Relaxed point defects in ZrS2 (P-3m1)

Each is one defect in a periodic cell, named by the atoms that it adds and removes. Nearby atoms may have rearranged, and its site needn't be the most stable one. Unless it was free, the lattice is the bulk crystal's, which may come from another functional.

As in place of one S atom (AsS35Zr18, charge +1), loosely relaxed in r2SCAN+rVV10:
54
Lattice="11.0232 0 0 5.5116 9.5464 0 0 0 11.7226" pbc="T T T"
Zr 3.858 6.296 0.024
Zr 7.532 6.311 0.044
Zr 11.227 6.286 0.037
Zr 5.73 9.402 0.037
Zr 13.057 9.444 0.013
Zr 2.087 3.112 0.06
Zr 5.666 3.097 0.06
Zr 9.273 3.158 0.172
S 3.914 1.988 1.476
S 7.498 2 1.515
S 5.688 5.232 1.472
S 9.378 5.285 1.522
S 13.065 5.256 1.472
S 7.602 8.389 1.472
S 11.212 8.411 1.45
S 14.859 8.377 1.466
As 11.433 1.886 1.904
S 1.365 1.326 3.993
S 5.321 1.156 4.371
S 8.942 1.194 4.386
S 3.504 4.319 4.374
S 7.168 4.316 4.421
S 10.771 4.346 4.393
S 5.329 7.489 4.363
S 9 7.495 4.37
S 12.675 7.503 4.383
Zr 3.609 0.011 5.805
Zr 7.19 0.09 5.797
Zr 10.777 0.071 5.764
Zr 12.642 3.316 5.787
Zr 7.155 6.442 5.832
Zr 10.839 6.414 5.802
Zr 14.521 6.432 5.793
Zr 5.319 3.269 5.851
Zr 8.972 3.273 5.923
S 3.407 2.164 7.174
S 10.88 2.175 7.241
S 14.513 8.581 7.243
S 7.149 8.661 7.161
S 7.136 2.188 7.305
S 5.315 5.396 7.284
S 8.991 5.417 7.304
S 12.666 5.386 7.254
S 10.814 8.583 7.263
S 2.001 0.993 10.32
S 5.729 0.989 10.284
S 3.894 4.15 10.305
S 5.726 7.311 10.29
S 9.387 7.31 10.28
S 13.047 7.337 10.273
S 9.447 1.049 10.434
S 7.593 4.129 10.371
S 11.193 4.063 10.442
Zr 9.402 9.45 11.677

As in place of one S atom (AsS35Zr18, charge +3), relaxed in r2SCAN+rVV10:
54
Lattice="11.0232 0 0 5.5116 9.5464 0 0 0 11.7226" pbc="T T T"
Zr 5.537 3.123 0.115
Zr 3.692 6.356 0.1
Zr 7.365 6.356 0.112
Zr 5.525 9.359 0.194
S 3.625 2.109 1.433
S 7.441 2.094 1.429
S 9.235 5.185 1.423
S 12.849 5.178 1.423
S 11.045 8.445 1.421
S 5.527 5.252 1.513
S 7.478 8.4 1.538
S 14.589 8.398 1.525
As 11.015 1.49 2.628
S 1.66 1.233 4.216
S 9.347 1.217 4.218
S 5.5 1.129 4.303
S 9.16 7.469 4.315
S 12.875 7.469 4.314
S 3.64 4.296 4.396
S 7.368 4.299 4.394
S 11.021 4.289 4.394
S 5.507 7.524 4.395
Zr 3.726 0.013 5.726
Zr 7.286 0.016 5.722
Zr 11.016 6.416 5.711
Zr 5.503 3.264 5.802
Zr 7.328 6.424 5.798
Zr 14.712 6.421 5.8
Zr 11.014 0.025 5.948
Zr 9.192 3.345 5.932
Zr 12.838 3.34 5.939
S 3.637 2.112 7.186
S 7.376 2.112 7.185
S 7.397 8.587 7.235
S 11.018 8.58 7.175
S 14.635 8.582 7.237
S 11.018 2.17 7.312
S 5.507 5.36 7.267
S 9.203 5.436 7.278
S 12.828 5.438 7.273
S 3.779 4.239 10.23
S 7.284 4.246 10.235
S 5.522 1.055 10.278
S 11.037 4.16 10.285
S 9.173 7.372 10.277
S 12.909 7.363 10.266
S 1.717 1.007 10.431
S 9.334 1.009 10.426
S 5.531 7.384 10.38
Zr 2.03 3.262 11.527
Zr 9.034 3.256 11.537
Zr 11.037 6.336 11.698
Zr 9.213 9.489 11.692
Zr 12.858 9.483 11.661

As in place of one S atom (AsS35Zr18, atomic moments summing to 0.6 μB), relaxed in r2SCAN+rVV10:
54
Lattice="11.0232 0 0 5.5116 9.5464 0 0 0 11.7226" pbc="T T T"
Zr 7.358 0.004 0.004
Zr 5.513 3.188 0.005
Zr 9.147 3.214 0.025
Zr 3.683 6.363 -0.001
Zr 7.354 6.366 0
Zr 11.029 6.362 0.009
Zr 5.518 9.498 0.009
S 3.701 2.119 1.445
S 12.878 5.327 1.445
S 11.034 8.493 1.438
S 14.683 8.463 1.449
S 7.319 2.12 1.453
S 5.517 5.306 1.45
S 9.189 5.345 1.463
S 7.384 8.475 1.455
As 11.029 2.122 1.607
S 1.821 1.076 4.395
S 5.514 1.076 4.386
S 9.2 1.076 4.401
S 3.677 4.246 4.413
S 7.353 4.243 4.407
S 11.023 4.227 4.398
S 5.513 7.43 4.414
S 9.18 7.425 4.392
S 12.869 7.425 4.391
Zr 3.684 0.006 5.821
Zr 7.343 0.004 5.823
Zr 5.517 3.188 5.847
Zr 3.677 6.368 5.85
Zr 7.352 6.363 5.846
Zr 11.027 6.371 5.825
Zr 0 0.001 5.868
Zr 1.841 3.188 5.869
Zr 9.18 3.188 5.87
S 3.681 2.115 7.287
S 7.349 2.111 7.292
S 11.023 2.128 7.307
S 5.512 5.305 7.297
S 9.2 5.316 7.291
S 12.852 5.314 7.291
S 7.365 8.493 7.283
S 11.024 8.49 7.268
S 14.686 8.497 7.289
S 1.82 1.07 10.299
S 5.524 1.064 10.276
S 9.228 1.09 10.322
S 11.021 4.219 10.309
S 3.71 4.264 10.259
S 7.343 4.261 10.279
S 5.527 7.407 10.273
S 9.197 7.429 10.275
S 12.865 7.433 10.278
Zr 3.678 0.004 11.719
Zr 1.885 3.205 11.709

As in place of one S atom (AsS35Zr18, charge +2, atomic moments summing to 0.5 μB), loosely relaxed in r2SCAN+rVV10:
54
Lattice="11.0232 0 0 5.5116 9.5464 0 0 0 11.7226" pbc="T T T"
Zr 11.113 6.33 0.013
Zr 5.562 3.125 0.081
Zr 2.021 3.193 0.06
Zr 3.741 6.333 0.088
Zr 7.419 6.364 0.062
Zr 5.605 9.382 0.054
S 7.503 2.084 1.437
S 9.276 5.204 1.428
S 11.109 8.446 1.434
S 3.817 2.018 1.486
S 5.599 5.254 1.488
S 12.936 5.293 1.498
S 7.524 8.391 1.483
S 14.745 8.446 1.491
As 11.598 1.767 2.114
S 1.565 1.239 4.118
S 5.418 1.14 4.353
S 9.085 1.163 4.378
S 3.586 4.295 4.386
S 7.266 4.303 4.411
S 10.908 4.302 4.38
S 5.429 7.488 4.378
S 9.095 7.474 4.35
S 12.781 7.479 4.359
Zr 7.273 0.071 5.765
Zr 5.422 3.254 5.847
Zr 7.259 6.425 5.834
Zr 10.932 6.405 5.766
Zr 14.624 6.418 5.79
Zr 9.203 9.544 5.794
Zr 10.86 0.031 5.852
Zr 9.08 3.264 5.902
Zr 12.753 3.326 5.867
S 3.53 2.133 7.199
S 7.271 8.625 7.196
S 10.92 8.556 7.235
S 7.25 2.158 7.282
S 10.964 2.163 7.268
S 5.42 5.376 7.284
S 9.106 5.397 7.29
S 12.762 5.398 7.271
S 14.582 8.552 7.264
S 7.369 4.22 10.227
S 5.61 1.037 10.268
S 3.784 4.2 10.331
S 5.602 7.348 10.314
S 9.269 7.349 10.263
S 12.965 7.36 10.281
S 9.365 1.023 10.378
S 1.855 1.053 10.388
S 11.146 4.111 10.386
Zr 9.077 3.251 11.578
Zr 9.307 9.471 11.649
Zr 12.942 9.485 11.702
